Computed properties of Rb2ZnCdAs2 (P-4m2)

This crystal was derived from CsCdAs (P4/nmm; itself a constructed crystal) by replacing 50% of the Cd by Zn in an ordered pattern, then replacing Cs by Rb.

Method
Structure relaxed by HSE06 in the program VASP. Also run on that structure: M11-L (VASP). Relaxed separately: r2SCAN (VASP) and the machine-learned potential PET-OMat-S.

Computing times, on virtual CPUs of a shared Intel Xeon server
Method | k-points | One run
HSE06 (VASP) | 5×5×3 | 7.2 min on 16 CPUs
r2SCAN (VASP) | 9×9×5 | 3.7 min on 2 CPUs
M11-L (VASP) | 9×9×5 | 29 min on 2 CPUs
SCAN (VASP) | 9×9×5 | 2.9 min on 4 CPUs
M06-SX (VASP) | 5×5×3 | 3 min on 16 CPUs
PET-OMat-S | n/a | under 1 s on 1 CPU
One run is the wall time to compute the 6-atom cell from scratch, at fixed geometry with those k-points, plus any analysis of its bands, orbitals and charges, which differs between methods. Semilocal runs correct the energies, forces and stresses of HSE06 (VASP) for a coarse k-mesh, and a single run's time leaves them out.

M11-L is a meta-GGA of the Minnesota family, with one local exchange at short range and another at long range. M11-L typically makes a semiconductor's gap 0.6 eV too narrow.

Structure
The crystal is tetragonal (P-4m2). Its primitive cell in POSCAR format:
Rb2ZnCdAs2
1.0
0 -4.5216 0
4.5216 0 0
0 0 8.2953
As Zn Cd Rb
2 1 1 2
Direct
0 0.5 0.8153
0.5 0 0.1847
0 0 0
0.5 0.5 0
0 0.5 0.346
0.5 0 0.654

Properties
Property | Method and value
Band gap (eV) | HSE06 gives 0.68, r2SCAN gives 0.33, M11-L gives 0.47
Formation energy (eV/atom) | HSE06 gives −0.466, r2SCAN gives −0.511, PET-OMat-S gives −0.378
Volume per atom (Å³) | HSE06 gives 28.27, r2SCAN gives 28.01, PET-OMat-S gives 29.21
Bulk modulus (GPa) | PET-OMat-S gives 20

All-electron LDA in the program FLEUR disagrees on the band gap, giving 0.00 eV. Local-orbital LDA in the program GPAW disagrees on the band gap, giving 0.00 eV.

Stability
At 0 K, PET-OMat-S finds no imaginary vibration in a supercell of 48 atoms.